Relaxed structures from a DFT study of CHCCHCHCO adsorbed on Mo(110)

They can include metastable forms and reference structures, such as a clean host or a free molecule. Learned potentials proposed many of the starting structures, and made any amorphous part.

A slab (C5H3Mo64O), relaxed in rev-vdW-DF2 with the first 32 atoms held:
73
Lattice="10.9074 0 0 -3.6358 10.2836 0 0 0 22.5" pbc="T T F"
Mo 0 0 6
Mo 2.727 0 6
Mo 5.454 0 6
Mo 8.181 0 6
Mo -0.909 2.571 6
Mo 1.818 2.571 6
Mo 4.545 2.571 6
Mo 7.272 2.571 6
Mo -1.818 5.142 6
Mo 0.909 5.142 6
Mo 3.636 5.142 6
Mo 6.363 5.142 6
Mo -2.727 7.713 6
Mo 0 7.713 6
Mo 2.727 7.713 6
Mo 5.454 7.713 6
Mo 0.909 1.285 8.226
Mo 3.636 1.285 8.226
Mo 6.363 1.285 8.226
Mo 9.089 1.285 8.226
Mo 0 3.856 8.226
Mo 2.727 3.856 8.226
Mo 5.454 3.856 8.226
Mo 8.181 3.856 8.226
Mo -0.909 6.427 8.226
Mo 1.818 6.427 8.226
Mo 4.545 6.427 8.226
Mo 7.272 6.427 8.226
Mo -1.818 8.998 8.226
Mo 0.909 8.998 8.226
Mo 3.636 8.998 8.226
Mo 6.363 8.998 8.226
Mo 9.987 2.522 10.398
Mo 7.25 2.558 10.444
Mo 2.727 7.736 10.434
Mo 2.732 0.007 10.466
Mo 5.444 0.001 10.472
Mo 1.815 2.58 10.476
Mo 4.521 2.582 10.465
Mo -1.807 5.128 10.491
Mo 3.622 5.145 10.493
Mo 6.365 5.132 10.479
Mo 0.904 5.15 10.486
Mo -2.703 7.714 10.454
Mo 0.018 7.705 10.469
Mo 5.445 7.72 10.451
Mo -3.63 10.278 10.45
Mo 4.538 10.277 10.45
Mo 0.926 1.271 12.621
Mo 6.373 1.288 12.574
Mo 9.107 1.27 12.59
Mo 3.636 1.356 12.605
Mo 0.019 3.735 12.615
Mo 8.282 3.746 12.64
Mo 1.811 6.486 12.645
Mo 4.514 6.513 12.588
Mo 7.166 6.523 12.62
Mo -1.815 8.996 12.586
Mo 0.911 8.98 12.601
Mo 3.627 9.011 12.602
Mo 6.356 9.01 12.611
Mo 2.819 3.883 12.722
Mo 5.499 3.959 12.685
Mo -0.967 6.419 12.794
C 7.036 4.867 14.113
C 8.413 5.313 14.099
C 0.491 5.059 14.184
O 1.889 5.161 14.285
C -1.665 6.02 15.038
H 6.554 4.708 15.091
C -0.259 5.9 15.061
H 0.305 6.55 15.74
H -2.134 6.721 15.736

A slab (C5H3Mo64O), relaxed in rev-vdW-DF2 with the first 32 atoms held:
73
Lattice="10.9074 0 0 -3.6358 10.2836 0 0 0 22.5" pbc="T T F"
Mo 0 0 6
Mo 2.727 0 6
Mo 5.454 0 6
Mo 8.181 0 6
Mo -0.909 2.571 6
Mo 1.818 2.571 6
Mo 4.545 2.571 6
Mo 7.272 2.571 6
Mo -1.818 5.142 6
Mo 0.909 5.142 6
Mo 3.636 5.142 6
Mo 6.363 5.142 6
Mo -2.727 7.713 6
Mo 0 7.713 6
Mo 2.727 7.713 6
Mo 5.454 7.713 6
Mo 0.909 1.285 8.226
Mo 3.636 1.285 8.226
Mo 6.363 1.285 8.226
Mo 9.089 1.285 8.226
Mo 0 3.856 8.226
Mo 2.727 3.856 8.226
Mo 5.454 3.856 8.226
Mo 8.181 3.856 8.226
Mo -0.909 6.427 8.226
Mo 1.818 6.427 8.226
Mo 4.545 6.427 8.226
Mo 7.272 6.427 8.226
Mo -1.818 8.998 8.226
Mo 0.909 8.998 8.226
Mo 3.636 8.998 8.226
Mo 6.363 8.998 8.226
Mo -0.894 2.584 10.444
Mo 7.287 2.594 10.449
Mo 6.376 5.163 10.44
Mo 2.719 7.694 10.444
Mo -0.924 10.263 10.44
Mo 1.801 10.261 10.449
Mo 10.896 0.009 10.485
Mo 1.828 2.559 10.482
Mo 4.537 2.576 10.46
Mo 0.915 5.138 10.468
Mo 3.65 5.136 10.482
Mo -1.814 5.15 10.469
Mo -0.007 7.706 10.469
Mo 5.441 7.72 10.485
Mo 8.171 7.719 10.466
Mo 4.554 10.277 10.46
Mo 0.916 1.305 12.603
Mo 6.362 1.286 12.565
Mo 0.013 3.84 12.601
Mo 8.198 3.868 12.588
Mo -0.92 6.435 12.595
Mo 1.837 6.42 12.601
Mo 4.528 6.413 12.603
Mo 7.241 6.437 12.604
Mo -1.838 9.023 12.604
Mo 0.903 8.977 12.588
Mo 3.661 1.267 12.678
Mo 9.073 1.34 12.663
Mo 5.479 3.838 12.679
Mo 2.735 3.85 12.681
Mo 3.578 8.995 12.662
Mo 6.379 8.985 12.653
C 7.523 0.461 14.194
C 4.029 2.933 14.201
O 5.041 9.936 14.171
C 5.209 2.099 14.25
H 3.593 3.241 15.169
C 6.965 0.853 15.466
C 5.844 1.646 15.482
H 7.44 0.513 16.392
H 5.41 1.95 16.442

A slab (C5H3Mo64O), relaxed in rev-vdW-DF2 with the first 32 atoms held:
73
Lattice="10.9074 0 0 -3.6358 10.2836 0 0 0 22.5" pbc="T T F"
Mo 0 0 6
Mo 2.727 0 6
Mo 5.454 0 6
Mo 8.181 0 6
Mo -0.909 2.571 6
Mo 1.818 2.571 6
Mo 4.545 2.571 6
Mo 7.272 2.571 6
Mo -1.818 5.142 6
Mo 0.909 5.142 6
Mo 3.636 5.142 6
Mo 6.363 5.142 6
Mo -2.727 7.713 6
Mo 0 7.713 6
Mo 2.727 7.713 6
Mo 5.454 7.713 6
Mo 0.909 1.285 8.226
Mo 3.636 1.285 8.226
Mo 6.363 1.285 8.226
Mo 9.089 1.285 8.226
Mo 0 3.856 8.226
Mo 2.727 3.856 8.226
Mo 5.454 3.856 8.226
Mo 8.181 3.856 8.226
Mo -0.909 6.427 8.226
Mo 1.818 6.427 8.226
Mo 4.545 6.427 8.226
Mo 7.272 6.427 8.226
Mo -1.818 8.998 8.226
Mo 0.909 8.998 8.226
Mo 3.636 8.998 8.226
Mo 6.363 8.998 8.226
Mo 4.521 2.543 10.438
Mo 2.732 7.712 10.437
Mo 0.007 0.002 10.459
Mo 2.718 0.009 10.473
Mo 8.186 0.003 10.454
Mo -0.903 2.573 10.458
Mo 1.813 2.572 10.459
Mo 7.263 2.563 10.47
Mo 0.907 5.143 10.453
Mo 3.639 5.135 10.46
Mo 6.348 5.128 10.451
Mo 9.071 5.156 10.494
Mo -2.699 7.732 10.472
Mo 0.004 7.721 10.46
Mo 5.466 7.709 10.474
Mo 1.823 10.282 10.472
Mo 0.923 1.245 12.617
Mo 3.646 1.296 12.591
Mo 6.378 1.293 12.603
Mo 9.105 1.29 12.608
Mo 0.066 3.84 12.608
Mo 5.451 3.848 12.623
Mo 2.706 3.855 12.599
Mo 1.875 6.422 12.604
Mo 0.965 9.016 12.557
Mo 3.645 9.011 12.608
Mo 6.321 9.046 12.618
Mo 8.256 3.83 12.687
Mo -0.787 6.409 12.656
Mo 4.496 6.453 12.664
Mo 7.22 6.496 12.717
Mo -1.909 8.987 12.677
C 6.859 4.708 14.09
C 5.702 5.539 14.181
C -2.24 6.614 14.274
O -1.36 7.666 14.334
C 7.975 4.404 14.969
C 8.931 5.442 15.063
H 5.363 5.812 15.195
H 7.994 3.535 15.627
H -1.144 5.403 15.775

A slab (C5H3Mo64O), relaxed in rev-vdW-DF2 with the first 32 atoms held:
73
Lattice="10.9074 0 0 -3.6358 10.2836 0 0 0 22.5" pbc="T T F"
Mo 0 0 6
Mo 2.727 0 6
Mo 5.454 0 6
Mo 8.181 0 6
Mo -0.909 2.571 6
Mo 1.818 2.571 6
Mo 4.545 2.571 6
Mo 7.272 2.571 6
Mo -1.818 5.142 6
Mo 0.909 5.142 6
Mo 3.636 5.142 6
Mo 6.363 5.142 6
Mo -2.727 7.713 6
Mo 0 7.713 6
Mo 2.727 7.713 6
Mo 5.454 7.713 6
Mo 0.909 1.285 8.226
Mo 3.636 1.285 8.226
Mo 6.363 1.285 8.226
Mo 9.089 1.285 8.226
Mo 0 3.856 8.226
Mo 2.727 3.856 8.226
Mo 5.454 3.856 8.226
Mo 8.181 3.856 8.226
Mo -0.909 6.427 8.226
Mo 1.818 6.427 8.226
Mo 4.545 6.427 8.226
Mo 7.272 6.427 8.226
Mo -1.818 8.998 8.226
Mo 0.909 8.998 8.226
Mo 3.636 8.998 8.226
Mo 6.363 8.998 8.226
Mo 8.197 0.018 10.433
Mo 1.799 2.551 10.421
Mo 0.899 5.113 10.448
Mo 2.73 0.005 10.455
Mo -0.908 2.574 10.456
Mo 4.532 2.575 10.48
Mo 7.277 2.571 10.451
Mo -1.817 5.145 10.46
Mo 3.622 5.134 10.505
Mo 6.368 5.156 10.451
Mo -2.722 7.721 10.457
Mo 0.008 7.71 10.476
Mo 2.737 7.699 10.485
Mo 5.442 7.723 10.475
Mo 1.83 10.279 10.463
Mo 7.266 10.273 10.467
Mo 6.435 1.239 12.603
Mo 0.904 1.31 12.575
Mo 3.662 1.285 12.601
Mo 9.092 1.266 12.597
Mo 5.576 3.754 12.632
Mo 0.046 3.878 12.604
Mo 8.171 3.855 12.602
Mo -0.948 6.443 12.609
Mo 7.293 6.423 12.606
Mo -1.819 8.999 12.603
Mo 3.64 9.027 12.639
Mo 6.372 8.995 12.593
Mo 0.856 9.072 12.648
Mo 2.643 3.917 12.702
Mo 1.746 6.483 12.666
Mo 4.619 6.388 12.784
C 3.183 7.316 14.141
O 4.249 3.244 14.221
C 3.911 4.591 14.195
C 2.105 8.235 14.179
C 4.512 5.503 15.107
C 4.146 6.853 15.098
H 1.735 8.548 15.171
H 5.306 5.144 15.769
H 4.644 7.557 15.771

A slab (C5H3Mo64O), relaxed in rev-vdW-DF2 with the first 32 atoms held:
73
Lattice="10.9074 0 0 -3.6358 10.2836 0 0 0 22.5" pbc="T T F"
Mo 0 0 6
Mo 2.727 0 6
Mo 5.454 0 6
Mo 8.181 0 6
Mo -0.909 2.571 6
Mo 1.818 2.571 6
Mo 4.545 2.571 6
Mo 7.272 2.571 6
Mo -1.818 5.142 6
Mo 0.909 5.142 6
Mo 3.636 5.142 6
Mo 6.363 5.142 6
Mo -2.727 7.713 6
Mo 0 7.713 6
Mo 2.727 7.713 6
Mo 5.454 7.713 6
Mo 0.909 1.285 8.226
Mo 3.636 1.285 8.226
Mo 6.363 1.285 8.226
Mo 9.089 1.285 8.226
Mo 0 3.856 8.226
Mo 2.727 3.856 8.226
Mo 5.454 3.856 8.226
Mo 8.181 3.856 8.226
Mo -0.909 6.427 8.226
Mo 1.818 6.427 8.226
Mo 4.545 6.427 8.226
Mo 7.272 6.427 8.226
Mo -1.818 8.998 8.226
Mo 0.909 8.998 8.226
Mo 3.636 8.998 8.226
Mo 6.363 8.998 8.226
Mo 8.2 0.015 10.438
Mo 1.807 2.533 10.426
Mo 0.875 5.116 10.427
Mo 9.08 5.15 10.445
Mo 6.363 5.165 10.44
Mo 4.526 2.587 10.479
Mo 7.268 2.579 10.47
Mo 9.991 2.57 10.459
Mo 3.631 5.15 10.494
Mo -2.716 7.725 10.459
Mo 0.012 7.714 10.476
Mo 2.741 7.717 10.491
Mo 5.455 7.726 10.459
Mo -3.629 10.275 10.465
Mo -0.882 10.264 10.458
Mo 1.832 10.274 10.496
Mo 0.911 1.284 12.563
Mo 6.453 1.308 12.57
Mo 9.107 1.282 12.604
Mo -0.058 3.843 12.576
Mo 2.62 3.865 12.625
Mo 8.177 3.875 12.614
Mo -0.95 6.435 12.632
Mo 1.655 6.387 12.626
Mo 7.291 6.432 12.584
Mo -1.738 9.019 12.602
Mo 6.34 8.998 12.592
Mo 3.709 1.34 12.666
Mo 5.524 3.911 12.69
Mo 4.541 6.441 12.717
Mo 3.711 8.986 12.674
Mo 0.912 9.081 12.718
C 4.125 3.021 14.087
C 3.975 4.489 14.162
C 3.003 7.384 14.159
O 2.476 8.681 14.311
C 2.815 4.999 14.839
C 2.4 6.373 14.921
H 4.042 2.457 15.034
H 2.28 4.31 15.504
H 1.623 6.643 15.645
